Relaxed surfaces of BaAl2C2 (P-3m1)

Miller indices refer to the conventional cell with roughly a = 3.6 Å, c = 6.7 Å. A slab's termination, or an adsorbate's site, needn't be the most stable one. Unless it was free, the lattice is the bulk crystal's, which may come from another functional.

A (0001) slab (8 Al, 4 Ba and 8 C atoms), relaxed in r2SCAN:
20
Lattice="3.5529 0 0 0 6.1537 0 0 0 29.7795" pbc="T T F"
Ba 0 0.123 8.238
C 1.776 5.189 10.04
C 0 1.994 10.189
Al 0 4.013 10.437
Al 1.776 1.117 10.615
Al 1.776 5.119 12.182
Al 0 2.071 12.282
C 0 4.114 12.627
C 1.776 1.025 12.748
Ba 1.776 3.11 14.929
Ba 0 6.12 14.85
C 0 2.051 17.032
C 1.776 5.117 17.152
Al 1.776 1.006 17.498
Al 0 4.112 17.597
Al 0 1.96 19.165
Al 1.776 5.217 19.342
C 1.776 1.083 19.591
C 0 4.042 19.74
Ba 1.776 2.954 21.542

A (0001) slab (4 Al, 2 Ba and 4 C atoms), relaxed in r2SCAN with the first 3 atoms held:
10
Lattice="3.5529 0 0 -1.7764 3.0769 0 0 0 27.5831" pbc="T T F"
Al 0 2.051 12.233
C 1.776 1.026 12.693
Ba 0 0 14.89
Ba 0 0 8.063
C 0 2.051 10.086
Al 1.776 1.026 10.576
C 0 2.051 16.966
Al 1.776 1.026 17.531
C 1.776 1.026 19.544
Al 0 2.051 19.53
